Relaxed structures: P-62m CaAgAs(10-10) on P63/mmc Li3P(0001)

1 cell of CaAgAs(10-10) on 2 of Li3P(0001), with [0001] along [11-20]; the film is strained by +1.8% and −1.0% in the plane and −0.1% along its normal. The learned potential PET-MAD placed the film on the substrate, for up to three pairs of terminations. DFT then relaxed up to 6 Å on each side of the interface, with the rest of the substrate held and the rest of the film rigid, and the same atoms of each slab alone.

The interface (12 Ag, 12 As, 12 Ca, 36 Li and 12 P atoms), relaxed in r2SCAN+rVV10:
84
Lattice="4.221 0 0 0 7.3111 0 0 0 60.48" pbc="T T F"
Li 2.112 1.22 7.502
Li 0.001 4.876 7.502
P 4.22 2.437 8.636
P 2.11 6.093 8.636
Li 0 0 8.749
Li 2.11 3.655 8.749
Li 2.109 1.218 9.925
Li 4.219 4.874 9.925
Li 4.219 2.437 11.161
Li 2.108 6.093 11.161
Li 0 0 12.399
P 2.111 1.219 12.399
Li 2.111 3.656 12.399
P 0 4.874 12.399
Li 0 2.437 13.65
Li 2.111 6.093 13.65
Li 2.111 1.219 14.915
Li 0 4.874 14.915
Li 0 0 16.166
P 0 2.437 16.166
Li 2.111 3.656 16.166
P 2.111 6.093 16.166
Li 2.111 1.219 17.417
Li 0 4.874 17.417
Li 0 2.437 18.682
Li 2.111 6.093 18.682
Li 0 0 19.933
P 2.111 1.219 19.933
Li 2.111 3.656 19.933
P 0 4.874 19.933
Li 0 2.437 21.184
Li 2.111 6.093 21.184
Li 2.111 1.219 22.449
Li 0 4.874 22.449
P 4.22 2.428 23.726
Li 2.109 3.654 23.708
P 2.109 6.088 23.66
Li 4.22 7.303 23.694
Li 2.109 1.2 24.915
Li 4.218 4.875 24.915
Li 2.107 6.089 26.141
Li 4.219 2.43 26.288
P 2.107 1.159 27.412
P 4.219 4.92 27.391
Li 4.218 0.008 27.54
Li 2.109 3.6 27.544
Li 2.108 5.784 28.541
Li 4.22 2.91 28.932
Ag 2.109 0.906 29.869
As 2.109 3.615 30.483
Ca 4.22 5.63 30.768
Ca 4.22 2.156 32.028
As 2.109 7.283 32.353
Ag 2.109 4.562 32.975
Ag 2.11 1.798 34.497
As 4.22 3.657 34.539
Ca 4.22 6.643 34.465
Ag 2.11 4.539 36.038
As 2.109 7.299 36.544
Ca 4.22 2.121 37.05
Ca 4.22 5.773 38.118
As 2.11 3.643 38.627
Ag 2.108 0.886 39.13
As 4.22 0.001 40.69
Ca 4.22 3.027 40.692
Ag 2.108 5.512 40.689
Ag 2.11 0.884 42.25
As 2.109 3.643 42.756
Ca 4.22 5.776 43.262
Ca 4.22 2.118 44.33
As 2.11 7.298 44.839
Ag 2.108 4.541 45.343
Ag 2.108 1.856 46.901
As 4.22 3.657 46.902
Ca 4.22 6.683 46.904
Ag 2.11 4.539 48.462
As 2.108 7.305 48.93
Ca 4.219 2.098 49.453
Ca 4.22 5.826 50.494
As 2.108 3.622 51.11
Ag 2.106 0.888 51.532
Ag 2.108 5.678 52.826
Ca 4.215 2.902 53.003
As 0 0.003 53.092

The strained slab of P-62m CaAgAs(10-10) alone (12 Ag, 12 As and 12 Ca atoms), relaxed in r2SCAN+rVV10:
36
Lattice="4.221 0 0 0 7.3111 0 0 0 36" pbc="T T F"
Ag 2.11 1.223 6.511
As 2.11 3.755 6.744
Ca 4.22 5.692 7.086
Ca 0 2.279 8.336
As 2.11 7.251 8.759
Ag 2.109 4.564 9.309
Ca 0 6.64 10.832
Ag 2.112 1.798 10.871
As 0.001 3.649 10.902
Ag 2.113 4.522 12.404
As 2.112 7.281 12.911
Ca 0.001 2.103 13.417
Ca 0.002 5.756 14.485
As 2.112 3.625 14.994
Ag 2.111 0.868 15.497
Ca 0.001 3.009 17.058
Ag 2.11 5.494 17.055
As 0.001 7.295 17.056
Ag 2.113 0.866 18.616
As 2.112 3.625 19.123
Ca 0.001 5.758 19.629
Ca 0.002 2.1 20.697
As 2.112 7.281 21.206
Ag 2.111 4.523 21.709
Ag 2.11 1.838 23.268
As 0.001 3.639 23.269
Ca 0.001 6.665 23.271
Ag 2.113 4.522 24.828
As 2.111 7.287 25.297
Ca 0 2.081 25.82
Ca 0.001 5.808 26.86
As 2.111 3.604 27.477
Ag 2.108 0.87 27.899
Ag 2.111 5.66 29.193
Ca 4.218 2.884 29.369
As 0.002 7.296 29.459

The interface (12 Ag, 12 As, 12 Ca, 36 Li and 12 P atoms), relaxed in r2SCAN+rVV10:
84
Lattice="4.221 0 0 0 7.3111 0 0 0 60.48" pbc="T T F"
Li 2.112 1.22 7.163
Li 0.001 4.876 7.163
P 4.22 2.437 8.297
P 2.11 6.093 8.297
Li 0 0 8.41
Li 2.11 3.655 8.41
Li 2.109 1.218 9.586
Li 4.219 4.874 9.586
Li 4.219 2.437 10.822
Li 2.108 6.093 10.822
Li 0 0 12.06
P 2.111 1.219 12.06
Li 2.111 3.656 12.06
P 0 4.874 12.06
Li 0 2.437 13.311
Li 2.111 6.093 13.311
Li 2.111 1.219 14.576
Li 0 4.874 14.576
Li 0 0 15.827
P 0 2.437 15.827
Li 2.111 3.656 15.827
P 2.111 6.093 15.827
Li 2.111 1.219 17.078
Li 0 4.874 17.078
Li 0 2.437 18.343
Li 2.111 6.093 18.343
Li 0 0 19.594
P 2.111 1.219 19.594
Li 2.111 3.656 19.594
P 0 4.874 19.594
Li 0 2.437 20.845
Li 2.111 6.093 20.845
Li 2.111 1.219 22.11
Li 0 4.874 22.11
Li 0.001 0.013 23.325
Li 2.112 3.654 23.308
P 2.112 6.093 23.291
P 0.002 2.438 23.421
Li 0.003 4.847 24.507
Li 2.113 1.378 24.702
Li 2.114 5.81 25.68
Li 0.003 2.708 26.234
Li 0.004 0.184 26.514
P 0.004 5.115 26.949
P 2.115 1.385 27.276
Li 2.115 3.789 27.575
Li 2.116 6.363 27.961
Li 0.005 5.03 29.355
Ca 0.005 0.99 29.451
As 2.116 6.171 30.394
Ag 2.117 3.606 30.996
Ag 2.117 0.732 32.309
As 0.006 2.496 32.252
Ca 0.006 5.592 32.405
Ag 2.117 3.42 33.933
As 2.117 6.204 34.449
Ca 0.007 1.031 34.901
Ca 0.007 4.687 35.993
As 2.118 2.556 36.502
Ag 2.116 7.11 37.006
Ca 0.006 1.941 38.567
Ag 2.116 4.425 38.564
As 0.007 6.226 38.565
Ag 2.118 7.108 40.125
As 2.117 2.557 40.631
Ca 0.007 4.69 41.137
Ca 0.007 1.031 42.205
As 2.118 6.212 42.714
Ag 2.116 3.455 43.218
Ag 2.116 0.77 44.776
As 0.007 2.571 44.777
Ca 0.006 5.596 44.779
Ag 2.118 3.453 46.337
As 2.117 6.212 46.843
Ca 0.007 1.034 47.35
Ca 0.007 4.687 48.417
As 2.116 2.554 48.884
Ag 2.116 7.107 49.4
Ag 2.114 4.4 50.933
Ca 0.004 1.967 50.995
As 0.005 6.227 51.038
Ag 2.116 0.109 52.31
As 2.114 2.657 53.029
Ca 0.004 4.483 53.426

The strained slab of P-62m CaAgAs(10-10) alone (12 Ag, 12 As and 12 Ca atoms), relaxed in r2SCAN+rVV10:
36
Lattice="4.221 0 0 0 7.3111 0 0 0 38.4" pbc="T T F"
Ca 0.014 0.796 7.42
As 2.125 6.294 7.824
Ag 2.124 3.734 8.548
As 0.014 2.538 9.802
Ag 2.124 0.712 9.915
Ca 0.014 5.584 9.856
Ag 2.124 3.412 11.463
As 2.125 6.181 11.968
Ca 0.015 1.01 12.438
Ca 0.015 4.669 13.514
As 2.126 2.538 14.023
Ag 2.124 7.092 14.526
Ca 0.015 1.923 16.088
Ag 2.124 4.407 16.085
As 0.015 6.208 16.086
Ag 2.126 7.09 17.645
As 2.125 2.539 18.152
Ca 0.015 4.672 18.658
Ca 0.015 1.013 19.726
As 2.126 6.194 20.235
Ag 2.124 3.437 20.738
Ag 2.124 0.752 22.297
As 0.015 2.553 22.298
Ca 0.015 5.578 22.3
Ag 2.126 3.435 23.858
As 2.125 6.194 24.364
Ca 0.015 1.016 24.87
Ca 0.015 4.669 25.938
As 2.125 2.536 26.404
Ag 2.124 7.089 26.921
Ca 0.012 1.949 28.516
Ag 2.122 4.382 28.454
As 0.013 6.209 28.559
Ag 2.124 0.091 29.831
As 2.122 2.639 30.549
Ca 0.012 4.465 30.946

The interface (12 Ag, 12 As, 12 Ca, 36 Li and 12 P atoms), relaxed in r2SCAN+rVV10:
84
Lattice="4.221 0 0 0 7.3111 0 0 0 60.48" pbc="T T F"
Li 2.112 1.22 7.454
Li 0.001 4.876 7.454
P 4.22 2.437 8.588
P 2.11 6.093 8.588
Li 0 0 8.701
Li 2.11 3.655 8.701
Li 2.109 1.218 9.877
Li 4.219 4.874 9.877
Li 4.219 2.437 11.113
Li 2.108 6.093 11.113
Li 0 0 12.351
P 2.111 1.219 12.351
Li 2.111 3.656 12.351
P 0 4.874 12.351
Li 0 2.437 13.602
Li 2.111 6.093 13.602
Li 2.111 1.219 14.867
Li 0 4.874 14.867
Li 0 0 16.118
P 0 2.437 16.118
Li 2.111 3.656 16.118
P 2.111 6.093 16.118
Li 2.111 1.219 17.369
Li 0 4.874 17.369
Li 0 2.437 18.634
Li 2.111 6.093 18.634
Li 0 0 19.885
P 2.111 1.219 19.885
Li 2.111 3.656 19.885
P 0 4.874 19.885
Li 0 2.437 21.136
Li 2.111 6.093 21.136
Li 2.111 1.219 22.4
Li 0 4.874 22.4
Li 2.111 3.654 23.648
P 2.111 6.089 23.614
Li 0 0 23.655
P 0 2.437 23.682
Li 0.002 4.868 24.849
Li 2.111 1.224 24.894
Li 2.112 6.111 26.09
Li 4.22 2.369 26.269
P 4.22 4.917 27.332
P 2.111 1.119 27.414
Li 2.109 3.542 27.523
Li 0 7.305 27.505
Li 2.11 5.77 28.472
Li 4.218 3.056 28.932
Ca 2.108 0.972 30.246
Ag 4.22 5.636 30.183
As 2.108 3.827 30.397
Ag 4.219 2.979 31.811
As 4.219 0.208 32.173
Ca 2.108 5.403 32.794
Ca 2.108 1.768 33.814
As 4.219 3.883 34.376
Ag 4.219 6.645 34.832
As 2.109 0.218 36.392
Ag 4.218 2.019 36.391
Ca 2.109 4.504 36.394
Ag 4.221 6.647 37.952
As 4.22 3.888 38.458
Ca 2.109 1.755 38.964
Ca 2.109 5.413 40.032
As 4.22 0.232 40.541
Ag 4.219 2.99 41.044
Ca 2.109 0.848 42.606
As 2.109 3.874 42.604
Ag 4.218 5.675 42.603
Ag 4.221 2.991 44.164
As 4.22 0.232 44.67
Ca 2.109 5.41 45.176
Ca 2.109 1.758 46.244
As 4.22 3.888 46.753
Ag 4.219 6.645 47.257
As 2.109 0.205 48.733
Ag 4.219 2.051 48.784
Ca 2.108 4.526 48.812
Ag 4.218 6.633 50.315
As 4.219 3.922 50.878
Ca 2.107 1.581 51.292
Ca 2.109 5.488 52.528
As 4.217 0.092 52.897
Ag 4.217 2.624 53.117

The strained slab of P-62m CaAgAs(10-10) alone (12 Ag, 12 As and 12 Ca atoms), relaxed in r2SCAN+rVV10:
36
Lattice="4.221 0 0 0 7.3111 0 0 0 36" pbc="T T F"
As 2.107 3.8 6.543
Ca 2.105 0.923 6.608
Ag 4.217 5.445 6.802
Ag 4.217 2.942 8.099
As 4.216 0.237 8.517
Ca 2.106 5.334 9.101
Ca 2.105 1.756 10.166
As 4.216 3.865 10.713
Ag 4.215 6.621 11.173
As 2.106 0.194 12.732
Ag 4.215 1.995 12.731
Ca 2.106 4.479 12.734
Ag 4.217 6.623 14.292
As 4.216 3.863 14.798
Ca 2.106 1.73 15.305
Ca 2.106 5.389 16.372
As 4.216 0.208 16.881
Ag 4.215 2.965 17.385
Ca 2.106 0.824 18.946
As 2.106 3.85 18.944
Ag 4.215 5.65 18.943
Ag 4.217 2.967 20.504
As 4.216 0.208 21.011
Ca 2.106 5.386 21.517
Ca 2.106 1.733 22.584
As 4.216 3.864 23.093
Ag 4.215 6.621 23.597
As 2.105 0.181 25.073
Ag 4.215 2.026 25.124
Ca 2.105 4.502 25.153
Ag 4.215 6.608 26.656
As 4.215 3.898 27.219
Ca 2.103 1.556 27.632
Ca 2.105 5.464 28.868
As 4.214 0.068 29.238
Ag 4.213 2.6 29.457
